Relaxed surfaces of CsGe4Nb16Te16 (P4/m)

Miller indices refer to the conventional cell with roughly a = 10.3 Å, c = 9.8 Å. A slab's termination, or an adsorbate's site, needn't be the most stable one. Unless it was free, the lattice is the bulk crystal's, which may come from another functional.

A (110) slab (3 Cs, 12 Ge, 48 Nb and 48 Te atoms), relaxed in r2SCAN+rVV10 with the first 29 atoms held:
111
Lattice="9.7812 0 0 0 14.7483 0 0 0 38.7072" pbc="T T F"
Nb 0 6.652 17.118
Nb 4.891 6.657 17.118
Nb 2.447 8.46 17.264
Nb 7.334 8.46 17.264
Te 0 3.843 17.557
Te 4.891 3.851 17.554
Te 2.443 11.164 18.152
Te 7.338 11.164 18.152
Nb 2.447 5.285 18.267
Nb 7.334 5.285 18.267
Nb 0 9.609 18.632
Nb 4.891 9.61 18.636
Cs 0 0 19.354
Ge 1.224 7.374 19.354
Ge 3.668 7.374 19.354
Ge 6.113 7.374 19.354
Ge 8.557 7.374 19.354
Nb 0 5.139 20.076
Nb 4.891 5.139 20.071
Nb 2.447 9.464 20.44
Nb 7.334 9.464 20.44
Te 2.443 3.585 20.555
Te 7.338 3.585 20.555
Te 0 10.906 21.15
Te 4.891 10.897 21.153
Nb 2.447 6.288 21.443
Nb 7.334 6.288 21.443
Nb 0 8.096 21.589
Nb 4.891 8.091 21.589
Te 2.444 13.567 8.125
Te 7.337 13.567 8.125
Te 0 1.83 8.392
Te 4.891 1.838 8.392
Nb 0 14.036 9.656
Nb 4.891 14.042 9.655
Nb 2.444 1.095 9.82
Nb 7.337 1.095 9.82
Te 0 11.213 10.065
Te 4.891 11.227 10.059
Te 2.442 3.799 10.734
Te 7.34 3.799 10.734
Nb 2.448 12.658 10.814
Nb 7.333 12.658 10.814
Nb 0 2.237 11.2
Nb 4.891 2.239 11.202
Ge 1.223 14.743 11.904
Ge 3.668 14.744 11.902
Ge 6.113 14.744 11.902
Ge 8.558 14.743 11.904
Cs 0 7.321 12.476
Nb 0 12.494 12.604
Nb 4.891 12.496 12.599
Nb 2.448 2.082 13.004
Nb 7.333 2.082 13.004
Te 2.443 10.945 13.094
Te 7.339 10.945 13.094
Te 0 3.507 13.741
Te 4.891 3.504 13.736
Nb 2.447 13.642 13.987
Nb 7.334 13.642 13.987
Nb 0 0.7 14.145
Nb 4.891 0.697 14.144
Te 0 12.922 15.419
Te 4.891 12.918 15.41
Te 2.442 6.168 15.566
Te 7.339 6.168 15.566
Te 2.445 1.172 15.7
Te 7.336 1.172 15.7
Te 0 9.187 15.836
Te 4.891 9.174 15.831
Te 0 5.561 22.872
Te 4.891 5.575 22.876
Te 2.445 13.577 23.007
Te 7.336 13.577 23.007
Te 2.442 8.58 23.141
Te 7.339 8.58 23.141
Te 0 1.826 23.288
Te 4.891 1.831 23.297
Nb 0 14.048 24.562
Nb 4.891 14.052 24.563
Nb 2.447 1.107 24.72
Nb 7.334 1.107 24.72
Te 0 11.242 24.966
Te 4.891 11.244 24.972
Te 2.443 3.804 25.613
Te 7.339 3.804 25.613
Nb 2.448 12.666 25.703
Nb 7.333 12.666 25.703
Nb 0 2.254 26.103
Nb 4.891 2.253 26.108
Cs 0 7.427 26.231
Ge 1.223 0.005 26.804
Ge 3.668 0.004 26.805
Ge 6.113 0.004 26.805
Ge 8.558 0.005 26.804
Nb 0 12.511 27.507
Nb 4.891 12.509 27.506
Nb 2.448 2.09 27.894
Nb 7.333 2.09 27.894
Te 2.442 10.949 27.973
Te 7.34 10.949 27.973
Te 0 3.536 28.642
Te 4.891 3.521 28.648
Nb 2.444 13.653 28.887
Nb 7.337 13.653 28.887
Nb 0 0.712 29.052
Nb 4.891 0.706 29.052
Te 0 12.918 30.316
Te 4.891 12.91 30.315
Te 2.444 1.182 30.582
Te 7.337 1.182 30.582

A (120) slab (3 Cs, 12 Ge, 48 Nb and 48 Te atoms), relaxed in r2SCAN+rVV10 with the first 70 atoms held:
111
Lattice="9.7812 0 0 0 23.3191 0 0 0 33.5444" pbc="T T F"
Nb 2.447 18.649 12.478
Nb 7.334 18.649 12.478
Te 0 20.242 12.696
Te 4.891 20.235 12.702
Te 0 2.919 12.854
Te 4.891 2.925 12.861
Nb 0 14.431 13.5
Nb 4.891 14.429 13.496
Te 2.443 23.313 13.557
Te 7.338 23.313 13.557
Nb 0 17.715 14.001
Nb 4.891 17.711 14.002
Nb 2.447 2.702 14.446
Nb 7.334 2.702 14.446
Te 2.443 5.547 14.434
Te 7.338 5.547 14.434
Cs 0 9.328 14.44
Te 2.443 13.108 14.446
Te 7.338 13.108 14.446
Nb 2.447 15.954 14.434
Nb 7.334 15.954 14.434
Nb 0 0.94 14.88
Nb 4.891 0.945 14.878
Te 2.443 18.661 15.323
Te 7.338 18.661 15.323
Nb 0 4.224 15.38
Nb 4.891 4.226 15.385
Te 0 15.736 16.027
Te 4.891 15.73 16.02
Te 0 21.733 16.185
Te 4.891 21.739 16.179
Nb 2.447 0.006 16.403
Nb 7.334 0.006 16.403
Ge 1.224 2.332 16.772
Ge 3.668 2.332 16.772
Ge 6.113 2.332 16.772
Ge 8.557 2.332 16.772
Nb 2.447 4.658 17.142
Nb 7.334 4.658 17.142
Te 4.891 6.244 17.366
Te 0 6.25 17.359
Te 0 12.247 17.518
Te 4.891 12.253 17.524
Nb 0 0.44 18.164
Nb 4.891 0.438 18.16
Te 2.443 9.322 18.221
Te 7.338 9.322 18.221
Nb 0 3.724 18.664
Nb 4.891 3.719 18.666
Nb 2.447 1.962 19.098
Nb 7.334 1.962 19.098
Nb 2.447 12.029 19.11
Nb 7.334 12.029 19.11
Te 2.443 14.875 19.098
Te 7.338 14.875 19.098
Cs 0 18.655 19.104
Te 2.443 22.436 19.11
Te 7.338 22.436 19.11
Nb 0 10.268 19.544
Nb 4.891 10.272 19.542
Te 2.443 4.67 19.987
Te 7.338 4.67 19.987
Nb 0 13.552 20.044
Nb 4.891 13.554 20.049
Te 0 1.745 20.691
Te 4.891 1.739 20.684
Te 0 7.741 20.849
Te 4.891 7.748 20.843
Nb 2.447 9.334 21.066
Nb 7.334 9.334 21.066
Te 0 16.926 8.185
Te 4.891 16.938 8.185
Te 2.444 13.991 8.905
Te 7.337 13.991 8.905
Nb 2.444 16.693 9.777
Nb 7.338 16.693 9.777
Te 2.44 19.55 9.772
Te 7.341 19.55 9.772
Nb 0 14.93 10.204
Nb 4.891 14.937 10.203
Cs 0 23.068 10.444
Nb 0 18.215 10.713
Nb 4.891 18.22 10.718
Te 0 12.39 11.506
Te 4.891 12.405 11.498
Nb 2.449 14.002 11.744
Nb 7.332 14.002 11.744
Ge 1.224 16.323 12.105
Ge 3.668 16.325 12.104
Ge 6.113 16.325 12.104
Ge 8.557 16.323 12.105
Ge 1.223 11.66 21.443
Ge 3.668 11.659 21.443
Ge 6.113 11.659 21.443
Ge 8.558 11.66 21.443
Nb 2.449 13.987 21.798
Nb 7.332 13.987 21.798
Te 0 15.6 22.029
Te 4.891 15.585 22.036
Nb 0 9.764 22.834
Nb 4.891 9.765 22.834
Nb 0 13.064 23.339
Nb 4.891 13.059 23.341
Te 2.445 8.463 23.769
Te 7.336 8.463 23.769
Nb 2.445 11.305 23.769
Nb 7.336 11.305 23.769
Te 2.444 14.01 24.635
Te 7.338 14.01 24.635
Te 0 11.067 25.355
Te 4.891 11.062 25.359

A (210) slab (3 Cs, 12 Ge, 48 Nb and 48 Te atoms), relaxed in r2SCAN+rVV10 with the first 62 atoms held:
111
Lattice="9.7812 0 0 0 23.3191 0 0 0 33.6573" pbc="T T F"
Te 2.443 11.718 12.854
Te 7.338 11.718 12.854
Nb 2.447 19.296 13.804
Nb 7.334 19.296 13.804
Nb 2.447 22.626 13.856
Nb 7.334 22.626 13.856
Te 0 8.877 14.008
Te 4.891 8.886 14.007
Te 0 14.48 14.046
Te 4.891 14.481 14.055
Cs 0 4.664 14.497
Nb 0 11.681 14.48
Nb 4.891 11.686 14.481
Nb 0 20.965 14.514
Nb 4.891 20.961 14.513
Te 0 18.166 14.947
Te 4.891 18.166 14.938
Te 4.891 0.441 14.987
Te 0 0.45 14.986
Nb 2.447 10.021 15.137
Nb 7.334 10.021 15.137
Nb 2.447 13.351 15.19
Nb 7.334 13.351 15.19
Te 2.443 20.928 16.14
Te 7.338 20.928 16.14
Te 2.443 7.685 16.77
Te 7.338 7.685 16.77
Nb 0 9.311 16.807
Nb 4.891 9.312 16.802
Ge 1.224 11.66 16.829
Ge 3.668 11.66 16.829
Ge 6.113 11.66 16.829
Ge 8.557 11.66 16.829
Nb 0 14.008 16.851
Nb 4.891 14.007 16.855
Te 2.443 15.634 16.887
Te 7.338 15.634 16.887
Te 2.443 2.391 17.518
Te 7.338 2.391 17.518
Nb 2.447 9.968 18.468
Nb 7.334 9.968 18.468
Nb 2.447 13.298 18.52
Nb 7.334 13.298 18.52
Te 0 5.153 18.71
Te 4.891 5.154 18.719
Te 0 22.869 18.672
Te 4.891 22.878 18.671
Nb 0 2.354 19.144
Nb 4.891 2.358 19.145
Nb 0 11.638 19.177
Nb 4.891 11.633 19.176
Cs 0 18.655 19.161
Te 0 8.839 19.611
Te 4.891 8.838 19.602
Te 0 14.442 19.649
Te 4.891 14.433 19.65
Nb 2.447 0.693 19.801
Nb 7.334 0.693 19.801
Nb 2.447 4.023 19.854
Nb 7.334 4.023 19.854
Te 2.443 11.601 20.804
Te 7.338 11.601 20.804
Te 2.445 21.042 8.203
Te 7.337 21.042 8.203
Te 0 18.209 9.312
Te 4.891 18.217 9.32
Te 0 0.506 9.388
Te 4.891 0.512 9.393
Nb 0 21.018 9.805
Nb 4.891 21.021 9.807
Cs 0 14.399 10.426
Nb 2.449 19.348 10.48
Nb 7.332 19.348 10.48
Nb 2.444 22.682 10.521
Nb 7.337 22.682 10.521
Te 2.445 17.013 12.119
Te 7.336 17.013 12.119
Nb 0 18.641 12.134
Nb 4.891 18.641 12.129
Nb 0 0.02 12.185
Nb 4.891 0.02 12.189
Te 2.442 1.649 12.231
Te 7.339 1.649 12.231
Ge 1.224 20.991 12.162
Ge 3.669 20.992 12.162
Ge 6.113 20.992 12.162
Ge 8.557 20.991 12.162
Te 2.442 21.666 21.419
Te 7.339 21.666 21.419
Ge 1.223 2.33 21.498
Ge 3.668 2.329 21.499
Ge 6.113 2.329 21.499
Ge 8.558 2.33 21.498
Nb 0 4.686 21.524
Nb 4.891 4.684 21.527
Te 2.444 6.293 21.545
Te 7.337 6.293 21.545
Nb 0 23.297 21.47
Nb 4.891 23.297 21.467
Nb 2.445 0.628 23.134
Nb 7.336 0.628 23.134
Nb 2.445 3.968 23.185
Nb 7.336 3.968 23.185
Nb 0 2.29 23.852
Nb 4.891 2.289 23.852
Te 0 5.09 24.331
Te 4.891 5.09 24.335
Te 0 22.799 24.262
Te 4.891 22.797 24.259
Te 2.445 2.264 25.454
Te 7.336 2.264 25.454

A (112) slab (5 Cs, 20 Ge, 80 Nb and 80 Te atoms), relaxed in r2SCAN+rVV10:
185
Lattice="14.7483 0 0 0 17.697 0 0 0 40.9439" pbc="T T F"
Te 1.113 0.682 8.066
Nb 13.601 17.492 9.369
Te 11.098 16.301 9.527
Nb 2.185 16.663 9.941
Te 5.744 11.1 10.367
Te 12.855 2.207 10.458
Te 3.692 14.502 10.788
Ge 0.014 15.958 10.986
Nb 0.679 1.032 11.102
Ge 7.352 7.378 11.217
Nb 8.152 9.912 11.17
Nb 12.593 14.717 11.235
Te 3.572 0.864 11.385
Te 10.909 9.47 11.444
Nb 1.196 13.899 11.814
Nb 5.226 8.814 11.903
Nb 12.549 17.442 11.965
Te 13.668 12.369 12.232
Te 1.144 3.731 12.253
Te 8.759 12.535 12.252
Nb 2.227 16.354 12.724
Nb 9.49 7.466 12.801
Cs 7.541 16.789 12.901
Nb 6.386 11.232 13.139
Nb 13.64 2.29 13.233
Te 3.779 6.812 13.226
Ge 0.009 17.544 13.294
Ge 7.357 8.801 13.359
Nb 6.53 6.368 13.538
Te 3.65 10.613 13.528
Te 11.225 15.396 13.519
Nb 14.099 15.067 13.584
Te 10.935 1.519 13.738
Nb 2.063 1.511 13.77
Nb 9.493 10.27 13.781
Te 8.942 5.156 14.306
Te 12.888 4.842 14.442
Te 5.696 13.819 14.411
Te 1.905 14.046 14.459
Nb 5.211 8.643 14.865
Te 3.829 17.344 15.024
Nb 12.701 17.362 15.012
Te 11.061 8.297 15.075
Nb 0.689 3.833 15.153
Nb 8.178 12.644 15.171
Ge 0.005 1.26 15.37
Te 3.502 3.5 15.352
Ge 7.359 10.141 15.371
Nb 8.34 7.667 15.51
Te 10.974 12.197 15.479
Nb 1.128 16.593 15.542
Nb 5.163 11.494 15.94
Nb 12.501 2.526 16.036
Te 1.145 6.479 16.332
Te 5.975 6.371 16.369
Te 8.706 15.281 16.373
Te 13.625 15.122 16.518
Cs 14.682 10.886 16.636
Nb 2.262 1.402 16.798
Nb 9.566 10.132 16.83
Nb 13.63 5.029 17.27
Te 3.753 9.448 17.312
Nb 6.358 13.949 17.268
Te 11.267 0.407 17.439
Ge 0.006 2.633 17.411
Ge 7.366 11.489 17.413
Nb 6.547 8.979 17.603
Nb 14.079 0.095 17.674
Te 3.631 13.279 17.71
Nb 2.081 4.235 17.806
Te 10.942 4.266 17.806
Nb 9.501 13.01 17.88
Te 9.017 7.813 18.385
Te 1.87 16.758 18.353
Te 12.894 7.575 18.521
Te 5.696 16.509 18.496
Nb 5.236 11.332 19.003
Te 3.813 2.371 19.087
Nb 12.677 2.376 19.051
Nb 0.687 6.535 19.218
Te 11.107 11.04 19.154
Nb 8.171 15.362 19.256
Te 3.502 6.207 19.445
Ge 0.002 3.988 19.451
Ge 7.371 12.842 19.451
Te 10.962 14.911 19.539
Nb 1.123 1.584 19.585
Nb 8.378 10.393 19.617
Nb 5.162 14.184 20.039
Nb 12.498 5.236 20.087
Te 1.141 9.183 20.381
Te 8.717 0.29 20.456
Cs 7.374 4.667 20.472
Te 6.031 9.044 20.488
Te 13.607 0.151 20.563
Nb 2.251 4.097 20.857
Nb 9.586 12.846 20.905
Nb 6.37 16.638 21.327
Nb 13.625 7.749 21.359
Te 3.786 12.12 21.405
Te 11.246 3.127 21.499
Ge 14.746 5.346 21.493
Ge 7.377 14.189 21.493
Nb 14.061 2.798 21.726
Nb 6.577 11.668 21.688
Te 3.642 15.99 21.79
Nb 2.071 6.958 21.893
Te 10.935 6.963 21.857
Nb 9.512 15.699 21.941
Te 1.854 1.759 22.423
Te 9.052 10.521 22.448
Te 5.731 1.521 22.559
Te 12.878 10.273 22.591
Te 3.806 5.068 23.138
Nb 12.668 5.098 23.138
Nb 5.248 14.02 23.064
Te 11.117 13.751 23.234
Nb 8.201 0.354 23.341
Nb 0.67 9.239 23.27
Ge 14.742 6.701 23.533
Te 3.481 8.926 23.505
Ge 7.382 15.541 23.53
Te 10.995 17.583 23.632
Nb 1.118 4.305 23.674
Nb 8.39 13.082 23.676
Nb 12.486 7.931 24.146
Nb 5.182 16.899 24.114
Cs 0.066 16.145 24.308
Te 1.123 11.908 24.426
Te 13.603 2.854 24.612
Te 8.773 2.962 24.575
Te 6.043 11.749 24.571
Nb 2.248 6.808 24.907
Nb 9.586 15.537 25.004
Nb 6.408 1.666 25.434
Nb 13.62 10.438 25.402
Te 3.774 14.834 25.465
Te 11.246 5.833 25.592
Ge 14.743 8.074 25.574
Ge 7.389 16.889 25.573
Nb 14.059 5.5 25.79
Nb 6.57 14.386 25.773
Te 3.687 1.037 25.869
Nb 2.047 9.669 25.932
Te 10.919 9.687 25.92
Nb 9.538 0.69 26.079
Te 1.86 4.491 26.502
Te 12.843 12.984 26.485
Te 9.052 13.211 26.533
Te 5.806 4.177 26.638
Te 3.813 7.814 27.206
Nb 12.686 7.823 27.174
Nb 5.256 16.761 27.163
Nb 8.219 2.966 27.406
Te 3.523 11.634 27.425
Nb 0.65 11.964 27.36
Te 11.098 16.418 27.416
Ge 7.391 0.532 27.585
Ge 14.739 9.486 27.65
Te 10.969 2.522 27.718
Nb 1.108 7.043 27.711
Nb 8.362 15.799 27.805
Cs 7.208 10.242 28.043
Nb 5.258 1.867 28.143
Nb 12.521 10.676 28.22
Te 13.604 5.603 28.691
Te 5.989 14.495 28.692
Te 1.08 14.662 28.712
Nb 9.522 0.519 29.041
Nb 2.199 9.588 28.979
Nb 13.553 13.132 29.13
Te 3.839 17.561 29.5
Te 11.176 8.47 29.559
Ge 7.396 1.956 29.727
Nb 2.155 12.313 29.708
Nb 14.07 8.301 29.842
Nb 6.596 17.118 29.774
Ge 14.734 11.073 29.958
Te 11.056 12.528 30.156
Te 1.893 7.127 30.486
Te 9.004 15.93 30.576
Nb 12.563 10.368 31.003
Te 3.651 10.73 31.417
Nb 1.147 9.538 31.575
Te 13.636 8.652 32.877

A (001) slab (2 Cs, 8 Ge, 32 Nb and 32 Te atoms), relaxed in r2SCAN+rVV10 with the first 37 atoms held:
74
Lattice="10.4286 0 0 0 10.4286 0 0 0 34.72" pbc="T T F"
Cs 0 0 13.081
Te 3.987 1.447 13.081
Nb 6.284 3.123 13.081
Te 8.982 3.987 13.081
Nb 3.123 4.144 13.081
Nb 7.305 6.284 13.081
Te 1.447 6.441 13.081
Nb 4.144 7.305 13.081
Te 6.441 8.982 13.081
Ge 5.214 5.214 14.305
Te 7.044 1.685 15.524
Nb 4.505 2.969 15.528
Te 1.685 3.384 15.524
Nb 7.46 4.505 15.528
Nb 2.969 5.924 15.528
Te 8.743 7.044 15.524
Nb 5.924 7.46 15.528
Te 3.384 8.743 15.524
Ge 5.214 5.214 16.749
Te 3.996 1.45 17.971
Nb 6.288 3.126 17.971
Te 8.978 3.996 17.971
Nb 3.126 4.141 17.971
Nb 7.302 6.288 17.971
Te 1.45 6.433 17.971
Nb 4.141 7.302 17.971
Te 6.433 8.978 17.971
Ge 5.214 5.214 19.194
Te 7.044 1.685 20.419
Nb 4.505 2.969 20.415
Te 1.685 3.384 20.419
Nb 7.46 4.505 20.415
Nb 2.969 5.924 20.415
Te 8.743 7.044 20.419
Nb 5.924 7.46 20.415
Te 3.384 8.743 20.419
Ge 5.214 5.214 21.638
Te 3.984 1.611 7.925
Te 8.818 3.984 7.925
Te 1.611 6.445 7.925
Te 6.445 8.818 7.925
Nb 6.305 3.003 8.482
Nb 3.003 4.123 8.482
Nb 7.426 6.305 8.482
Nb 4.123 7.426 8.482
Ge 5.214 5.214 8.986
Nb 4.492 3.018 10.616
Nb 7.411 4.492 10.616
Nb 3.018 5.936 10.616
Nb 5.936 7.411 10.616
Te 7.033 1.6 10.736
Te 1.6 3.395 10.736
Te 8.828 7.033 10.736
Te 3.395 8.828 10.736
Ge 5.214 5.214 11.777
Cs 0 0 22.86
Te 4.015 1.451 22.898
Nb 6.295 3.127 22.897
Te 8.978 4.015 22.898
Nb 3.127 4.134 22.897
Nb 7.301 6.295 22.897
Te 1.451 6.413 22.898
Nb 4.134 7.301 22.897
Te 6.413 8.978 22.898
Ge 5.214 5.214 24.06
Nb 4.544 3.019 25.243
Nb 7.41 4.544 25.243
Nb 3.019 5.884 25.243
Nb 5.884 7.41 25.243
Te 7.053 1.743 25.28
Te 1.743 3.376 25.28
Te 8.686 7.053 25.28
Te 3.376 8.686 25.28
Ge 5.214 5.214 26.615

A (102) slab (3 Cs, 12 Ge, 48 Nb and 48 Te atoms), relaxed in r2SCAN+rVV10 with the first 49 atoms held:
111
Lattice="10.4286 0 0 0 23.0369 0 0 0 30.5495" pbc="T T F"
Te 3.384 1.59 12.622
Te 3.384 13.106 12.618
Nb 6.284 6.981 12.792
Nb 6.288 18.502 12.791
Ge 5.214 9.394 13.013
Ge 5.214 20.911 13.011
Nb 5.924 0.426 13.163
Nb 5.924 11.946 13.166
Te 8.743 0.052 13.343
Te 8.743 11.568 13.339
Te 3.987 5.463 13.504
Te 3.996 16.984 13.502
Nb 2.969 10.555 13.819
Nb 2.969 22.072 13.815
Cs 0 4.153 14.118
Nb 7.46 9.271 14.421
Nb 7.46 20.787 14.418
Te 6.441 2.843 14.733
Te 6.433 14.358 14.734
Te 1.685 8.254 14.893
Te 1.685 19.775 14.897
Nb 4.505 7.88 15.073
Nb 4.505 19.397 15.07
Ge 5.214 10.431 15.225
Ge 5.214 21.949 15.224
Nb 4.144 1.325 15.444
Nb 4.141 12.841 15.446
Te 7.044 6.716 15.615
Te 7.044 18.236 15.618
Te 1.447 0.543 15.811
Te 1.45 12.054 15.815
Nb 7.305 0.401 15.878
Nb 7.302 11.923 15.876
Te 8.978 9.847 16.85
Nb 3.126 9.978 16.788
Nb 3.123 21.5 16.786
Te 8.982 21.358 16.853
Te 3.384 3.664 17.046
Te 3.384 15.185 17.05
Nb 6.288 9.06 17.219
Nb 6.284 20.576 17.22
Ge 5.214 11.469 17.439
Ge 5.214 22.989 17.44
Nb 5.924 2.504 17.594
Nb 5.924 14.021 17.591
Te 8.743 2.126 17.767
Te 8.743 13.647 17.771
Te 3.996 7.543 17.93
Te 3.987 19.058 17.932
Te 3.557 10.821 8.006
Te 3.556 22.319 7.993
Te 8.67 20.806 8.742
Te 8.677 9.281 8.758
Nb 6.033 10.065 8.977
Nb 6.03 21.595 8.978
Nb 2.916 8.675 9.616
Nb 2.913 20.196 9.615
Te 1.821 17.698 10.137
Te 1.818 6.193 10.163
Nb 7.587 7.273 10.303
Nb 7.59 18.812 10.295
Te 6.484 0.875 10.373
Ge 5.248 8.191 10.448
Te 6.495 12.397 10.365
Ge 5.247 19.715 10.444
Te 6.972 4.653 10.934
Nb 4.477 5.858 10.881
Te 6.969 16.178 10.896
Nb 4.479 17.383 10.877
Nb 4.203 10.724 11.017
Nb 4.196 22.242 11.022
Cs 10.374 14.158 11.116
Te 1.399 10.06 11.446
Te 1.401 21.569 11.45
Nb 7.277 9.811 11.467
Nb 7.277 21.335 11.472
Nb 3.176 7.94 12.313
Nb 3.178 19.455 12.318
Te 9.069 7.783 12.556
Te 9.065 19.298 12.551
Cs 10.336 17.637 17.847
Nb 2.974 1.139 18.257
Nb 2.978 12.667 18.251
Nb 7.457 11.358 18.866
Nb 7.456 22.873 18.868
Te 6.455 4.851 19.121
Te 6.49 16.375 19.124
Te 1.69 10.409 19.345
Te 1.691 21.909 19.346
Nb 4.486 9.982 19.509
Nb 4.493 21.498 19.513
Ge 5.213 0.989 19.619
Ge 5.212 12.507 19.618
Nb 4.198 3.348 19.826
Nb 4.221 14.88 19.818
Te 7.006 8.837 20.081
Te 7.014 20.345 20.08
Te 1.524 2.622 20.21
Te 1.531 14.182 20.204
Nb 7.259 2.423 20.252
Nb 7.268 13.927 20.258
Nb 3.186 0.559 21.149
Nb 3.175 12.09 21.14
Te 8.918 0.393 21.247
Te 8.921 11.9 21.25
Nb 6.233 11.173 21.569
Nb 6.237 22.695 21.57
Ge 5.221 2.09 21.937
Ge 5.222 13.611 21.934
Te 3.984 9.66 22.293
Te 3.998 21.165 22.298

A (102) slab (5 Cs, 20 Ge, 80 Nb and 80 Te atoms), relaxed in r2SCAN+rVV10 with the first 49 atoms held:
185
Lattice="10.4286 0 0 0 23.0369 0 0 0 39.4053" pbc="T T F"
Te 3.384 3.664 17.046
Te 3.384 15.185 17.05
Nb 6.288 9.06 17.219
Nb 6.284 20.576 17.22
Ge 5.214 11.469 17.439
Ge 5.214 22.989 17.44
Nb 5.924 2.504 17.594
Nb 5.924 14.021 17.591
Te 8.743 2.126 17.767
Te 8.743 13.647 17.771
Te 3.996 7.543 17.93
Te 3.987 19.058 17.932
Nb 2.969 1.114 18.246
Nb 2.969 12.63 18.243
Cs 0 17.748 18.546
Nb 7.46 11.345 18.846
Nb 7.46 22.866 18.849
Te 6.433 4.916 19.162
Te 6.441 16.438 19.16
Te 1.685 10.333 19.325
Te 1.685 21.849 19.321
Nb 4.505 9.955 19.498
Nb 4.505 21.475 19.501
Ge 5.214 0.989 19.653
Ge 5.214 12.507 19.652
Nb 4.141 3.399 19.873
Nb 4.144 14.92 19.872
Te 7.044 8.795 20.046
Te 7.044 20.311 20.042
Te 1.45 2.612 20.243
Te 1.447 14.138 20.239
Nb 7.302 2.481 20.304
Nb 7.305 13.996 20.306
Nb 3.126 0.536 21.216
Nb 3.123 12.058 21.214
Te 8.978 0.405 21.277
Te 8.982 11.916 21.281
Te 3.384 5.743 21.478
Te 3.384 17.259 21.474
Nb 6.284 11.134 21.648
Nb 6.288 22.655 21.647
Ge 5.214 2.028 21.867
Ge 5.214 13.547 21.868
Nb 5.924 4.579 22.019
Nb 5.924 16.099 22.022
Te 8.743 4.205 22.199
Te 8.743 15.721 22.195
Te 3.987 9.616 22.36
Te 3.996 21.137 22.358
Te 3.537 10.691 7.998
Te 3.524 22.191 8.004
Te 8.659 9.164 8.764
Te 8.655 20.686 8.764
Nb 6.017 9.964 8.975
Nb 6.01 21.477 8.979
Nb 2.868 8.588 9.65
Nb 2.864 20.088 9.658
Te 6.474 0.776 10.35
Te 1.763 6.121 10.272
Nb 7.559 7.183 10.337
Te 6.489 12.3 10.346
Te 1.765 17.613 10.287
Nb 7.564 18.704 10.337
Ge 5.209 8.078 10.42
Ge 5.208 19.585 10.422
Te 6.921 4.581 11.037
Nb 4.416 5.769 11.018
Nb 4.186 10.667 10.997
Te 6.939 16.095 11.038
Nb 4.427 17.273 11.025
Nb 4.178 22.171 11.001
Nb 7.283 9.747 11.458
Te 1.397 10.025 11.467
Nb 7.279 21.261 11.46
Te 1.392 21.519 11.477
Nb 3.15 7.891 12.358
Nb 3.154 19.39 12.365
Te 3.408 1.566 12.576
Te 9.047 7.735 12.583
Te 3.421 13.105 12.564
Te 9.049 19.253 12.586
Nb 6.245 6.963 12.801
Nb 6.251 18.477 12.804
Ge 5.217 9.324 12.937
Ge 5.214 20.834 12.941
Nb 5.927 0.376 13.169
Nb 5.933 11.902 13.166
Te 8.748 0.02 13.348
Te 8.754 11.535 13.345
Cs 10.369 15.281 13.429
Te 3.931 5.444 13.699
Te 3.942 16.95 13.709
Nb 2.995 10.55 13.811
Nb 2.989 22.052 13.82
Cs 10.352 4.063 14.29
Nb 7.438 9.258 14.442
Nb 7.436 20.774 14.443
Te 6.445 2.827 14.717
Te 6.455 14.354 14.72
Te 1.678 8.275 14.913
Te 1.677 19.766 14.925
Nb 4.506 7.896 15.089
Nb 4.511 19.406 15.092
Ge 5.213 10.419 15.2
Ge 5.211 21.934 15.203
Nb 4.148 1.322 15.44
Nb 4.153 12.845 15.438
Te 7.037 6.699 15.646
Te 7.052 18.21 15.652
Te 1.454 0.538 15.8
Te 1.456 12.07 15.798
Nb 7.309 0.394 15.885
Nb 7.308 11.916 15.883
Nb 3.125 9.988 16.798
Nb 3.126 21.505 16.802
Te 8.979 9.843 16.859
Te 8.984 21.354 16.862
Nb 2.961 3.198 22.66
Nb 2.965 14.72 22.663
Cs 10.389 8.28 22.801
Nb 7.457 1.891 23.273
Nb 7.459 13.412 23.276
Te 6.479 6.98 23.591
Te 6.487 18.5 23.578
Te 1.667 0.911 23.733
Te 1.674 12.432 23.74
Nb 4.482 0.51 23.923
Nb 4.485 12.033 23.929
Ge 5.206 3.062 24.081
Ge 5.209 14.581 24.082
Nb 4.159 5.489 24.297
Nb 4.169 17.012 24.289
Te 7.017 10.867 24.475
Te 7.011 22.379 24.47
Te 1.449 4.731 24.644
Te 1.461 16.261 24.642
Nb 7.315 4.527 24.745
Nb 7.317 16.052 24.734
Nb 3.1 2.633 25.636
Nb 3.103 14.167 25.638
Te 8.964 2.421 25.723
Te 8.966 13.952 25.714
Te 3.46 7.845 25.932
Te 3.499 19.394 25.905
Nb 6.25 1.671 26.082
Nb 6.26 13.201 26.084
Ge 5.208 4.099 26.292
Ge 5.218 15.628 26.285
Nb 5.964 6.648 26.482
Nb 5.992 18.179 26.464
Cs 10.375 21.598 26.553
Te 8.757 6.208 26.696
Te 8.784 17.728 26.682
Te 3.928 0.17 26.785
Te 3.94 11.714 26.786
Nb 2.977 5.313 27.111
Nb 2.998 16.871 27.092
Nb 7.453 15.472 27.746
Nb 7.438 3.939 27.752
Te 6.502 8.977 28.026
Te 6.578 20.515 28.006
Te 1.66 3.054 28.174
Te 1.668 14.628 28.17
Nb 4.454 2.609 28.37
Nb 4.454 14.155 28.366
Ge 5.208 5.124 28.482
Ge 5.224 16.665 28.469
Nb 4.218 7.495 28.698
Nb 4.272 19.058 28.667
Te 6.956 1.415 28.943
Te 6.949 12.96 28.948
Te 1.563 18.406 29.034
Nb 7.268 6.527 29.147
Te 1.531 6.801 29.06
Nb 7.301 18.047 29.139
Nb 3.159 4.708 29.996
Nb 3.163 16.28 29.976
Te 8.894 4.469 30.14
Te 8.914 15.99 30.136
Nb 6.2 3.764 30.438
Nb 6.21 15.31 30.432
Ge 5.209 6.205 30.807
Ge 5.231 17.76 30.787
Te 3.934 2.266 31.145
Te 3.926 13.842 31.141
